Relaxed structures from a DFT study of Cl at the coincidence interface of Rh(111) with Si-terminated 3C-SiC(111)

They can include metastable forms and reference structures, such as a clean host or a free molecule. Learned potentials proposed many of the starting structures, and made any amorphous part.

A periodic cell (C36ClRh84Si36), relaxed in r2SCAN with the first 30 atoms held:
157
Lattice="8.0618 4.6545 0 -8.0618 4.6545 0 0 0 25.4217" pbc="T T T"
Si -5.378 3.107 21.382
Si -0.003 3.106 21.382
Si 5.372 3.107 21.382
Si -2.696 4.651 21.382
Si 2.679 4.651 21.382
Si 8.053 4.651 21.382
Si -5.375 6.2 21.382
Si 0 6.201 21.382
Si 5.374 6.201 21.382
C -4.483 4.653 21.872
C 0.892 4.653 21.872
C 6.267 4.653 21.872
C 0.892 1.55 22.005
C -1.796 3.102 22.023
C 3.579 3.101 22.023
C -1.795 6.204 22.005
C 3.579 6.204 22.005
C 0.892 7.756 22.023
Rh -3.145 2.312 23.864
Rh -0.437 2.327 23.864
Rh 2.23 2.311 23.864
Rh -7.18 4.664 23.864
Rh -4.483 4.653 23.932
Rh -1.805 4.665 23.864
Rh 0.892 4.653 23.932
Rh 3.57 4.665 23.864
Rh 6.267 4.653 23.932
Rh -3.124 6.982 23.864
Rh -0.458 6.966 23.864
Rh 2.251 6.982 23.864
Rh -1.799 1.564 0.64
Rh 0.892 1.551 0.583
Rh -5.836 3.868 0.641
Rh -3.124 3.877 0.64
Rh -0.462 3.869 0.638
Rh 2.249 3.876 0.638
Rh 4.913 3.869 0.64
Rh -4.488 6.219 0.641
Rh -1.797 6.207 0.583
Rh 0.888 6.219 0.638
Rh 3.58 6.208 0.583
Rh -0.438 8.53 0.641
Rh -0.451 0.777 2.797
Rh -4.48 3.102 2.795
Rh -1.788 3.107 2.817
Rh 0.892 3.105 2.794
Rh 3.572 3.107 2.817
Rh -5.828 5.43 2.796
Rh -3.138 5.433 2.796
Rh -0.452 5.431 2.794
Rh 2.235 5.431 2.795
Rh 4.923 5.432 2.797
Rh 0.892 7.749 2.816
Rh -1.796 7.758 2.796
Rh -3.123 2.34 4.971
Rh -0.45 2.322 4.982
Rh 2.231 2.324 4.982
Rh -7.168 4.638 4.971
Rh -4.483 4.656 4.993
Rh -1.798 4.663 4.982
Rh 0.892 4.656 4.991
Rh 3.585 4.661 4.981
Rh 6.266 4.656 4.997
Rh -3.156 6.992 4.971
Rh -0.458 6.986 4.982
Rh 2.242 6.982 4.983
Rh 0.895 1.502 7.128
Rh -1.842 6.234 7.128
Rh 3.625 6.238 7.128
Rh -1.774 1.558 7.176
Rh -5.828 3.871 7.173
Rh -3.128 3.886 7.172
Rh -0.451 3.893 7.157
Rh 2.226 3.878 7.157
Rh 4.91 3.899 7.176
Rh -4.491 6.217 7.171
Rh 0.901 6.203 7.156
Rh -0.46 8.518 7.176
Rh 0.881 2.826 9.272
Rh -0.688 5.583 9.271
Rh 2.484 5.562 9.271
Rh -0.475 0.71 9.391
Rh -1.798 3.103 9.36
Rh 3.583 3.105 9.36
Rh -4.442 3.16 9.378
Rh -5.799 5.371 9.379
Rh -3.207 5.441 9.379
Rh 4.995 5.447 9.39
Rh -1.843 7.815 9.39
Rh 0.891 7.766 9.359
Cl 0.892 4.658 10.332
Rh -3.115 2.318 11.591
Rh -0.45 2.322 11.617
Rh 2.252 2.283 11.614
Rh -7.194 4.646 11.59
Rh -4.483 4.657 11.626
Rh -1.845 4.669 11.613
Rh 3.588 4.664 11.617
Rh -3.137 7.014 11.589
Rh -0.46 6.989 11.619
Rh 2.269 7.024 11.613
Rh 6.267 4.658 11.68
Rh 0.892 4.658 12.418
Si -2.72 1.599 13.816
Si 2.658 1.598 13.826
Si -8.01 4.654 13.816
Si -2.638 4.651 13.826
Si -2.719 7.708 13.817
Si 2.654 7.711 13.827
Si -0.048 3.025 13.919
Si 2.772 4.654 13.919
Si -0.05 6.282 13.92
C -4.483 4.653 14.377
C 6.266 4.654 14.367
C 0.898 1.534 14.542
C -1.812 3.098 14.544
C 3.591 3.09 14.544
C 0.891 4.653 14.534
C -1.813 6.208 14.543
C 3.59 6.218 14.542
C 0.896 7.773 14.544
Si -4.483 4.653 16.337
Si 6.266 4.653 16.331
Si 0.896 1.546 16.402
Si -1.801 3.103 16.403
Si 3.581 3.097 16.403
Si 0.892 4.654 16.386
Si -1.802 6.204 16.402
Si 3.581 6.211 16.402
Si 0.895 7.761 16.403
C -0.906 1.539 16.987
C -3.595 3.115 16.997
C 1.785 3.106 17.006
C -6.258 4.654 16.997
C -0.895 4.653 17.006
C 4.488 4.654 16.987
C -3.595 6.191 16.997
C 1.785 6.2 17.006
C -0.907 7.767 16.987
Si -0.904 1.542 18.875
Si -3.593 3.111 18.88
Si 1.785 3.105 18.884
Si -6.264 4.654 18.88
Si -0.895 4.653 18.884
Si 4.484 4.654 18.875
Si -3.592 6.195 18.88
Si 1.786 6.201 18.884
Si -0.905 7.764 18.875
C -2.698 1.563 19.485
C 2.678 1.561 19.491
C -0.013 3.088 19.487
C -8.051 4.652 19.485
C -2.679 4.652 19.491
C 2.699 4.652 19.487
C -0.011 6.218 19.487
C -2.699 7.744 19.485
C 2.676 7.746 19.491

A slab (C36ClRh84Si36, net moment 4.3 μB), relaxed in r2SCAN with the first 30 atoms held:
157
Lattice="8.0618 4.6545 0 -8.0618 4.6545 0 0 0 36.14" pbc="T T F"
Si -5.377 3.107 14.035
Si -0.003 3.106 14.035
Si 5.372 3.107 14.035
Si -2.696 4.651 14.035
Si 2.679 4.651 14.035
Si 8.054 4.651 14.035
Si -5.374 6.2 14.035
Si 0 6.201 14.035
Si 5.375 6.201 14.035
C -4.483 4.653 14.525
C 0.892 4.653 14.525
C 6.267 4.653 14.525
C 0.892 1.55 14.658
C -1.795 3.102 14.677
C 3.579 3.101 14.677
C -1.795 6.204 14.658
C 3.579 6.204 14.658
C 0.892 7.756 14.677
Rh -3.145 2.312 16.517
Rh -0.436 2.327 16.517
Rh 2.23 2.311 16.517
Rh -7.179 4.664 16.517
Rh -1.804 4.665 16.517
Rh 3.57 4.665 16.517
Rh -3.123 6.982 16.517
Rh -0.457 6.966 16.517
Rh 2.251 6.982 16.517
Rh -4.483 4.653 16.585
Rh 0.892 4.653 16.585
Rh 6.267 4.653 16.585
Cl -2.686 4.653 4.42
Si 2.682 1.551 6.497
Si -0.003 3.099 6.498
Si 5.371 3.102 6.498
Si -2.69 4.653 6.495
Si 2.685 4.653 6.495
Si 8.059 4.653 6.495
Si -0.003 6.206 6.498
Si 5.371 6.204 6.497
Si 2.682 7.755 6.497
C 0.892 1.549 7.096
C -1.801 3.112 7.09
C 3.579 3.101 7.093
C -4.47 4.653 7.085
C 0.892 4.653 7.088
C 6.268 4.653 7.092
C -1.801 6.193 7.09
C 3.579 6.204 7.092
C 0.892 7.757 7.097
Si 0.892 1.55 9.002
Si -1.795 3.102 9
Si 3.579 3.101 9.002
Si -4.482 4.653 8.994
Si 0.892 4.653 8.996
Si 6.267 4.653 8.997
Si -1.795 6.204 8.999
Si 3.58 6.204 9.001
Si 0.892 7.756 9.003
C -0.901 1.548 9.608
C -3.588 3.103 9.611
C 1.786 3.103 9.609
C -6.269 4.653 9.608
C -0.896 4.653 9.611
C 4.478 4.653 9.609
C -3.588 6.202 9.611
C 1.787 6.201 9.609
C -0.902 7.757 9.608
Si -0.901 1.548 11.512
Si -3.588 3.103 11.513
Si 1.786 3.103 11.513
Si -6.271 4.653 11.512
Si -0.897 4.653 11.513
Si 4.478 4.653 11.513
Si -3.588 6.202 11.513
Si 1.787 6.202 11.513
Si -0.901 7.757 11.512
C -2.696 1.56 12.12
C 2.679 1.56 12.12
C -0.01 3.092 12.12
C -8.054 4.652 12.119
C -2.68 4.652 12.121
C 2.695 4.652 12.12
C -0.008 6.214 12.12
C -2.697 7.747 12.12
C 2.677 7.746 12.12
Rh 0.89 1.549 18.67
Rh -1.8 1.563 18.736
Rh -5.837 3.867 18.736
Rh -3.127 3.872 18.736
Rh -0.462 3.867 18.735
Rh 2.248 3.872 18.736
Rh 4.912 3.867 18.735
Rh -4.487 6.217 18.736
Rh -1.797 6.203 18.67
Rh 0.887 6.217 18.736
Rh 3.578 6.203 18.67
Rh -0.439 8.526 18.736
Rh -0.453 0.773 20.903
Rh -4.485 3.098 20.903
Rh -1.797 3.1 20.933
Rh 0.889 3.098 20.903
Rh 3.577 3.1 20.933
Rh -5.831 5.427 20.903
Rh -3.141 5.428 20.903
Rh -0.456 5.427 20.903
Rh 2.234 5.428 20.903
Rh 4.918 5.427 20.903
Rh -1.798 7.752 20.903
Rh 0.89 7.754 20.933
Rh -3.144 2.324 23.106
Rh -0.454 2.321 23.107
Rh 2.231 2.324 23.106
Rh -7.171 4.652 23.107
Rh -4.485 4.651 23.11
Rh -1.796 4.652 23.107
Rh 0.889 4.651 23.11
Rh 3.578 4.652 23.107
Rh 6.264 4.651 23.11
Rh -3.141 6.976 23.107
Rh -0.457 6.979 23.106
Rh 2.233 6.976 23.107
Rh -1.799 1.546 25.314
Rh 0.888 1.547 25.309
Rh -5.83 3.875 25.314
Rh -3.144 3.874 25.314
Rh -0.455 3.875 25.314
Rh 2.231 3.874 25.314
Rh 4.919 3.875 25.314
Rh -4.486 6.201 25.314
Rh -1.799 6.202 25.308
Rh 0.888 6.201 25.314
Rh 3.576 6.202 25.308
Rh -0.456 8.529 25.314
Rh -0.453 0.772 27.491
Rh -4.486 3.099 27.492
Rh -1.798 3.099 27.492
Rh 0.888 3.098 27.492
Rh 3.576 3.099 27.492
Rh -5.83 5.427 27.491
Rh -3.141 5.427 27.491
Rh -0.455 5.427 27.491
Rh 2.234 5.427 27.491
Rh 4.919 5.427 27.491
Rh -1.799 7.753 27.492
Rh 0.889 7.754 27.492
Rh -3.146 2.321 29.645
Rh -0.456 2.321 29.645
Rh 2.229 2.321 29.645
Rh -4.488 4.649 29.644
Rh 0.887 4.649 29.644
Rh 6.261 4.649 29.644
Rh -7.176 4.651 29.645
Rh -1.801 4.65 29.645
Rh 3.573 4.651 29.645
Rh -3.143 6.976 29.645
Rh -0.458 6.975 29.645
Rh 2.231 6.976 29.645

A slab (C36ClRh84Si36, net moment 8.6 μB), relaxed in r2SCAN with the first 30 atoms held:
157
Lattice="8.0618 4.6545 0 -8.0618 4.6545 0 0 0 36.14" pbc="T T F"
Si -5.377 3.107 14.035
Si -0.003 3.106 14.035
Si 5.372 3.107 14.035
Si -2.696 4.651 14.035
Si 2.679 4.651 14.035
Si 8.054 4.651 14.035
Si -5.374 6.2 14.035
Si 0 6.201 14.035
Si 5.375 6.201 14.035
C -4.483 4.653 14.525
C 0.892 4.653 14.525
C 6.267 4.653 14.525
C 0.892 1.55 14.658
C -1.795 3.102 14.677
C 3.579 3.101 14.677
C -1.795 6.204 14.658
C 3.579 6.204 14.658
C 0.892 7.756 14.677
Rh -3.145 2.312 16.517
Rh -0.436 2.327 16.517
Rh 2.23 2.311 16.517
Rh -7.179 4.664 16.517
Rh -1.804 4.665 16.517
Rh 3.57 4.665 16.517
Rh -3.123 6.982 16.517
Rh -0.457 6.966 16.517
Rh 2.251 6.982 16.517
Rh -4.483 4.653 16.585
Rh 0.892 4.653 16.585
Rh 6.267 4.653 16.585
Si 2.683 1.551 6.496
Si -0.004 3.101 6.496
Si 5.37 3.101 6.496
Si -2.69 4.653 6.496
Si 2.685 4.653 6.496
Si 8.059 4.653 6.496
Si -0.004 6.205 6.496
Si 5.371 6.205 6.496
Si 2.683 7.755 6.496
C 0.892 1.55 7.093
C -1.795 3.101 7.094
C 3.58 3.101 7.094
C -4.482 4.653 7.089
C 0.892 4.653 7.089
C 6.267 4.653 7.089
C -1.795 6.204 7.093
C 3.58 6.204 7.093
C 0.892 7.756 7.094
Si 0.892 1.55 9.001
Si -1.795 3.101 9.002
Si 3.579 3.101 9.002
Si -4.482 4.653 8.996
Si 0.892 4.653 8.996
Si 6.267 4.653 8.996
Si -1.795 6.204 9.001
Si 3.579 6.204 9.001
Si 0.892 7.756 9.002
C -0.9 1.547 9.61
C -3.588 3.104 9.61
C 1.786 3.104 9.61
C -6.271 4.653 9.61
C -0.896 4.653 9.61
C 4.478 4.653 9.61
C -3.588 6.202 9.61
C 1.787 6.202 9.61
C -0.901 7.758 9.61
Si -0.9 1.547 11.513
Si -3.588 3.103 11.512
Si 1.786 3.103 11.513
Si -6.271 4.653 11.512
Si -0.897 4.653 11.513
Si 4.478 4.653 11.513
Si -3.588 6.202 11.513
Si 1.787 6.202 11.513
Si -0.901 7.758 11.512
C -2.695 1.56 12.121
C 2.679 1.56 12.121
C -0.01 3.092 12.121
C -8.054 4.652 12.121
C -2.68 4.652 12.121
C 2.695 4.652 12.121
C -0.008 6.214 12.121
C -2.697 7.746 12.121
C 2.677 7.747 12.121
Rh 0.89 1.549 18.671
Rh -1.802 1.562 18.734
Rh -5.838 3.867 18.734
Rh -3.128 3.872 18.736
Rh -0.462 3.866 18.736
Rh 2.247 3.872 18.735
Rh 4.91 3.866 18.736
Rh -4.489 6.217 18.737
Rh -1.798 6.203 18.669
Rh 0.886 6.216 18.737
Rh 3.576 6.203 18.671
Rh -0.44 8.526 18.736
Rh -0.455 0.773 20.901
Rh -4.487 3.097 20.901
Rh -1.8 3.099 20.931
Rh 0.886 3.096 20.906
Rh 3.577 3.099 20.935
Rh -5.833 5.425 20.904
Rh -3.143 5.427 20.901
Rh -0.458 5.426 20.904
Rh 2.232 5.429 20.906
Rh 4.917 5.427 20.903
Rh -1.799 7.752 20.901
Rh 0.888 7.754 20.931
Rh -3.15 2.322 23.106
Rh -0.455 2.322 23.105
Rh 2.227 2.324 23.107
Rh -1.798 4.649 23.107
Rh 0.886 4.649 23.11
Rh 6.258 4.648 23.11
Rh -7.175 4.654 23.107
Rh -4.489 4.652 23.11
Rh 3.574 4.651 23.107
Rh -3.147 6.976 23.105
Rh -0.457 6.977 23.107
Rh 2.23 6.973 23.104
Rh -1.798 1.549 25.301
Rh 0.886 1.542 25.313
Rh -5.834 3.867 25.301
Rh -3.149 3.873 25.312
Rh -0.463 3.877 25.318
Rh 2.227 3.873 25.312
Rh 4.917 3.877 25.319
Rh -4.492 6.196 25.319
Rh -1.809 6.204 25.296
Rh 0.88 6.2 25.319
Rh 3.576 6.201 25.313
Rh -0.461 8.528 25.312
Rh -0.465 0.772 27.482
Rh -4.496 3.101 27.483
Rh -1.806 3.093 27.483
Rh 0.884 3.098 27.486
Rh 3.568 3.099 27.486
Rh -5.835 5.444 27.521
Rh -3.141 5.425 27.482
Rh -0.443 5.416 27.52
Rh 2.228 5.423 27.485
Rh 4.898 5.416 27.522
Rh -1.803 7.746 27.483
Rh 0.887 7.756 27.483
Rh -3.151 2.333 29.641
Rh -0.492 2.301 29.631
Rh -7.193 4.642 29.642
Rh -4.483 4.64 29.64
Rh -1.818 4.643 29.641
Rh 6.267 4.641 29.641
Rh -3.12 6.957 29.632
Rh -0.465 6.987 29.64
Rh 2.225 7.009 29.631
Rh 2.224 2.27 29.677
Rh 0.837 4.673 29.677
Rh 3.61 4.672 29.677
Cl 2.22 3.874 31.51

A slab (C36ClRh83Si36, net moment 1.2 μB), relaxed in r2SCAN with the first 30 atoms held:
156
Lattice="8.0618 4.6545 0 -8.0618 4.6545 0 0 0 36.14" pbc="T T F"
Si -5.377 3.107 14.035
Si -0.003 3.106 14.035
Si 5.372 3.107 14.035
Si -2.696 4.651 14.035
Si 2.679 4.651 14.035
Si 8.054 4.651 14.035
Si -5.374 6.2 14.035
Si 0 6.201 14.035
Si 5.375 6.201 14.035
C -4.483 4.653 14.525
C 0.892 4.653 14.525
C 6.267 4.653 14.525
C 0.892 1.55 14.658
C -1.795 3.102 14.677
C 3.579 3.101 14.677
C -1.795 6.204 14.658
C 3.579 6.204 14.658
C 0.892 7.756 14.677
Rh -3.145 2.312 16.517
Rh -0.436 2.327 16.517
Rh 2.23 2.311 16.517
Rh -7.179 4.664 16.517
Rh -1.804 4.665 16.517
Rh 3.57 4.665 16.517
Rh -3.123 6.982 16.517
Rh -0.457 6.966 16.517
Rh 2.251 6.982 16.517
Rh -4.483 4.653 16.585
Rh 0.892 4.653 16.585
Rh 6.267 4.653 16.585
Cl 2.683 1.556 4.42
Si 2.683 1.55 6.494
Si -0.005 3.102 6.5
Si -2.688 4.653 6.498
Si 2.684 4.654 6.5
Si -0.004 6.205 6.496
Si 5.37 6.205 6.493
Si -2.689 7.755 6.498
Si 2.682 7.753 6.499
Si -0.004 9.305 6.499
C 0.904 1.55 7.089
C -1.796 3.101 7.096
C 3.573 3.09 7.09
C -4.488 4.663 7.085
C 0.892 4.653 7.088
C 6.266 4.654 7.09
C -1.795 6.204 7.094
C 3.58 6.204 7.095
C 0.892 7.755 7.094
Si 0.892 1.55 8.999
Si -1.795 3.101 9.001
Si 3.579 3.101 9
Si -4.482 4.653 8.995
Si 0.892 4.653 8.998
Si 6.266 4.653 8.995
Si -1.795 6.204 9.003
Si 3.58 6.204 9
Si 0.892 7.756 9.003
C -0.899 1.547 9.608
C -3.589 3.105 9.608
C 1.786 3.104 9.611
C -6.271 4.653 9.611
C -0.897 4.653 9.61
C 4.477 4.651 9.608
C -3.588 6.201 9.611
C 1.787 6.202 9.61
C -0.901 7.758 9.61
Si -0.9 1.547 11.512
Si -3.588 3.104 11.512
Si 1.786 3.103 11.513
Si -6.271 4.653 11.513
Si -0.897 4.653 11.514
Si 4.477 4.653 11.512
Si -3.588 6.202 11.513
Si 1.787 6.202 11.514
Si -0.901 7.758 11.513
C -2.696 1.56 12.119
C 2.679 1.56 12.121
C -0.01 3.092 12.121
C -8.054 4.652 12.121
C -2.68 4.652 12.121
C 2.695 4.652 12.121
C -0.008 6.214 12.121
C -2.697 7.747 12.121
C 2.677 7.746 12.121
Rh 0.89 1.549 18.669
Rh -1.801 1.562 18.737
Rh -5.838 3.866 18.736
Rh -3.128 3.872 18.737
Rh -0.463 3.866 18.735
Rh 2.247 3.871 18.735
Rh 4.912 3.867 18.735
Rh -4.489 6.217 18.735
Rh -1.798 6.203 18.671
Rh 0.886 6.216 18.738
Rh 3.577 6.202 18.671
Rh -0.44 8.526 18.737
Rh -0.458 0.771 20.904
Rh -4.487 3.098 20.904
Rh -1.798 3.099 20.933
Rh 0.888 3.097 20.901
Rh 3.574 3.099 20.93
Rh -5.832 5.427 20.901
Rh -3.14 5.426 20.904
Rh -0.457 5.426 20.904
Rh 2.232 5.43 20.904
Rh 4.916 5.426 20.904
Rh -1.8 7.751 20.903
Rh 0.888 7.754 20.933
Rh -3.147 2.323 23.104
Rh -0.456 2.319 23.104
Rh 2.228 2.323 23.11
Rh -1.795 4.648 23.115
Rh 0.889 4.648 23.107
Rh 3.573 4.65 23.104
Rh 6.257 4.647 23.117
Rh -7.174 4.653 23.104
Rh -4.488 4.652 23.107
Rh -3.146 6.974 23.103
Rh -0.459 6.977 23.104
Rh 2.23 6.98 23.115
Rh -1.801 1.549 25.315
Rh 0.889 1.548 25.31
Rh -5.833 3.872 25.305
Rh -3.15 3.872 25.315
Rh -0.46 3.874 25.305
Rh 2.228 3.87 25.315
Rh 4.917 3.875 25.306
Rh -4.491 6.201 25.315
Rh -1.803 6.205 25.308
Rh 0.883 6.197 25.315
Rh 3.576 6.197 25.308
Rh -0.456 8.527 25.315
Rh -0.446 0.777 27.485
Rh -4.498 3.096 27.484
Rh -1.798 3.105 27.486
Rh 0.913 3.08 27.524
Rh 3.543 3.08 27.525
Rh -3.156 5.432 27.485
Rh -0.464 5.419 27.484
Rh 2.23 5.411 27.485
Rh 4.92 5.42 27.483
Rh -5.834 5.458 27.523
Rh -1.806 7.757 27.484
Rh 0.893 7.751 27.486
Rh -3.148 2.32 29.644
Rh -0.462 2.322 29.616
Rh -7.179 4.645 29.616
Rh -4.491 4.64 29.614
Rh 6.259 4.649 29.638
Rh -1.805 4.65 29.64
Rh 0.877 4.652 29.614
Rh 3.577 4.652 29.615
Rh -3.141 6.98 29.615
Rh -0.461 6.974 29.644
Rh 2.228 6.974 29.64

A slab (C36ClRh84Si36, net moment 8.6 μB), relaxed in r2SCAN with the first 30 atoms held:
157
Lattice="8.0618 4.6545 0 -8.0618 4.6545 0 0 0 36.14" pbc="T T F"
Si -5.377 3.107 14.035
Si -0.003 3.106 14.035
Si 5.372 3.107 14.035
Si -2.696 4.651 14.035
Si 2.679 4.651 14.035
Si 8.054 4.651 14.035
Si -5.374 6.2 14.035
Si 0 6.201 14.035
Si 5.375 6.201 14.035
C -4.483 4.653 14.525
C 0.892 4.653 14.525
C 6.267 4.653 14.525
C 0.892 1.55 14.658
C -1.795 3.102 14.677
C 3.579 3.101 14.677
C -1.795 6.204 14.658
C 3.579 6.204 14.658
C 0.892 7.756 14.677
Rh -3.145 2.312 16.517
Rh -0.436 2.327 16.517
Rh 2.23 2.311 16.517
Rh -7.179 4.664 16.517
Rh -1.804 4.665 16.517
Rh 3.57 4.665 16.517
Rh -3.123 6.982 16.517
Rh -0.457 6.966 16.517
Rh 2.251 6.982 16.517
Rh -4.483 4.653 16.585
Rh 0.892 4.653 16.585
Rh 6.267 4.653 16.585
Si 2.683 1.551 6.496
Si -0.004 3.101 6.496
Si 5.37 3.101 6.496
Si -2.69 4.653 6.496
Si 2.685 4.653 6.496
Si 8.059 4.653 6.496
Si -0.004 6.205 6.496
Si 5.37 6.205 6.496
Si 2.683 7.755 6.496
C 0.892 1.55 7.093
C -1.795 3.101 7.094
C 3.579 3.101 7.094
C -4.482 4.653 7.089
C 0.892 4.653 7.089
C 6.267 4.653 7.089
C -1.795 6.204 7.093
C 3.579 6.204 7.093
C 0.892 7.756 7.094
Si 0.892 1.55 9.001
Si -1.795 3.101 9.002
Si 3.579 3.101 9.002
Si -4.482 4.653 8.996
Si 0.892 4.653 8.996
Si 6.267 4.653 8.996
Si -1.795 6.204 9.001
Si 3.579 6.204 9.001
Si 0.892 7.756 9.002
C -0.901 1.547 9.61
C -3.588 3.104 9.61
C 1.786 3.104 9.61
C -6.271 4.653 9.61
C -0.897 4.653 9.61
C 4.478 4.653 9.61
C -3.588 6.202 9.61
C 1.787 6.202 9.61
C -0.901 7.758 9.61
Si -0.9 1.547 11.513
Si -3.588 3.103 11.512
Si 1.786 3.103 11.513
Si -6.271 4.653 11.513
Si -0.897 4.653 11.513
Si 4.478 4.653 11.513
Si -3.588 6.202 11.513
Si 1.787 6.202 11.513
Si -0.901 7.758 11.513
C -2.696 1.56 12.121
C 2.679 1.56 12.121
C -0.01 3.092 12.121
C -8.054 4.652 12.121
C -2.68 4.652 12.121
C 2.695 4.652 12.121
C -0.008 6.214 12.121
C -2.697 7.747 12.121
C 2.677 7.746 12.121
Rh 0.888 1.548 18.67
Rh -1.802 1.561 18.736
Rh -5.839 3.866 18.736
Rh -3.128 3.871 18.736
Rh -0.464 3.866 18.736
Rh 2.245 3.87 18.736
Rh 4.911 3.866 18.735
Rh -4.49 6.216 18.736
Rh -1.799 6.202 18.67
Rh 0.885 6.216 18.736
Rh 3.576 6.202 18.67
Rh -0.441 8.526 18.736
Rh -0.457 0.771 20.902
Rh -4.488 3.097 20.901
Rh -1.8 3.099 20.934
Rh 0.886 3.098 20.905
Rh 3.574 3.098 20.93
Rh -5.832 5.425 20.905
Rh -3.144 5.426 20.901
Rh -0.459 5.425 20.901
Rh 2.231 5.426 20.901
Rh 4.915 5.425 20.905
Rh -1.801 7.75 20.904
Rh 0.888 7.752 20.934
Rh -3.145 2.32 23.106
Rh -0.459 2.318 23.108
Rh 2.224 2.32 23.106
Rh -4.491 4.647 23.109
Rh -1.8 4.65 23.107
Rh 0.883 4.648 23.109
Rh 3.574 4.649 23.107
Rh 6.26 4.649 23.11
Rh -7.177 4.65 23.108
Rh -3.146 6.975 23.107
Rh -0.461 6.979 23.106
Rh 2.229 6.975 23.107
Rh -1.81 1.546 25.316
Rh 0.887 1.547 25.311
Rh -5.835 3.871 25.321
Rh -3.152 3.874 25.309
Rh -0.461 3.873 25.321
Rh 2.227 3.873 25.309
Rh 4.913 3.872 25.321
Rh -4.489 6.198 25.309
Rh -1.806 6.196 25.304
Rh 0.884 6.194 25.309
Rh 3.567 6.199 25.304
Rh -0.462 8.52 25.316
Rh -0.461 0.768 27.47
Rh -4.488 3.093 27.482
Rh -1.796 3.091 27.502
Rh 0.873 3.091 27.503
Rh 3.565 3.093 27.483
Rh -5.844 5.418 27.503
Rh -3.148 5.423 27.486
Rh -0.462 5.428 27.482
Rh 2.227 5.422 27.486
Rh 4.921 5.418 27.502
Rh -1.806 7.759 27.502
Rh 0.883 7.76 27.502
Rh -3.18 2.333 29.63
Rh 2.249 2.333 29.631
Rh -4.486 4.647 29.638
Rh 3.556 4.649 29.638
Rh -1.816 4.653 29.637
Rh 0.886 4.652 29.638
Rh -0.466 6.94 29.63
Rh -3.153 6.962 29.638
Rh 2.226 6.962 29.638
Rh -0.466 2.342 29.688
Rh -7.163 4.632 29.688
Rh 6.234 4.634 29.687
Cl -0.463 0.768 31.558
